Relaxed point defects in OsIr2Zn2Ni15 (R-3m)

Each is one defect in a periodic cell, named by the atoms that it adds and removes. Nearby atoms may have rearranged, and its site needn't be the most stable one. Unless it was free, the lattice is the bulk crystal's, which may come from another functional.

One interstitial H atom (HIr6Ni45Os3Zn6, net moment 33.3 μB), relaxed in r2SCAN with the lattice free:
61
Lattice="0 8.7524 -0.0002 -7.5792 -21.881 0.0004 0 -11.6701 10.2963" pbc="T T T"
Ni -7.553 -17.491 0.004
Ni -6.298 -15.302 0.004
Ni -3.764 -6.549 0.003
Ni -1.242 -2.18 0.003
Ni -2.508 0.013 0.004
Ni -1.24 2.196 0.003
H -5.031 -11.656 1.011
Ni -7.558 -23.326 2.045
Ni -6.292 -16.764 2.046
Ni -3.769 -8.011 2.045
Ni -2.503 -5.821 2.044
Ni -1.242 -3.637 2.045
Ni -1.24 0.739 2.045
Zn -7.561 -18.949 2.054
Zn -5.031 -14.58 2.053
Ni -6.321 -12.403 2.065
Ni -3.741 -12.403 2.065
Ni -5.031 -10.168 2.065
Zn -2.5 -1.445 2.054
Ir -7.558 -24.787 4.1
Ni -6.294 -22.599 4.114
Ni -7.557 -20.411 4.116
Ni -6.294 -18.222 4.116
Ni -5.031 -16.039 4.112
Ni -3.768 -13.846 4.114
Ir -5.031 -11.658 4.12
Ni -2.504 -11.658 4.116
Ni -3.768 -9.469 4.116
Ir -2.504 -7.282 4.1
Ni -1.246 -5.091 4.113
Ni -1.237 -0.715 4.113
Ni -7.558 -26.242 6.19
Ni -6.296 -24.059 6.187
Ir -7.556 -21.869 6.202
Ni -6.295 -19.68 6.196
Ir -5.031 -17.492 6.202
Ni -3.765 -15.307 6.187
Ni -5.031 -13.118 6.193
Ir -2.506 -13.117 6.202
Ni -3.767 -10.927 6.196
Ni -2.504 -8.737 6.189
Ni -1.244 -6.554 6.19
Ni -1.239 -2.178 6.19
Zn -5.031 -23.329 8.245
Zn -7.558 -27.703 8.253
Ni -6.301 -25.512 8.253
Ni -7.557 -23.336 8.254
Ni -6.288 -21.135 8.255
Ni -5.031 -18.95 8.255
Ni -3.76 -16.76 8.253
Ni -2.504 -14.583 8.254
Ni -3.774 -12.383 8.255
Ni -1.243 -12.387 8.252
Zn -2.503 -10.198 8.252
Ni -1.24 -8.011 8.252
Os -7.575 -24.797 10.292
Ni -5.031 -24.81 10.282
Ni -6.314 -22.587 10.283
Os -5.031 -20.39 10.293
Os -2.487 -16.044 10.292
Ni -3.748 -13.835 10.283
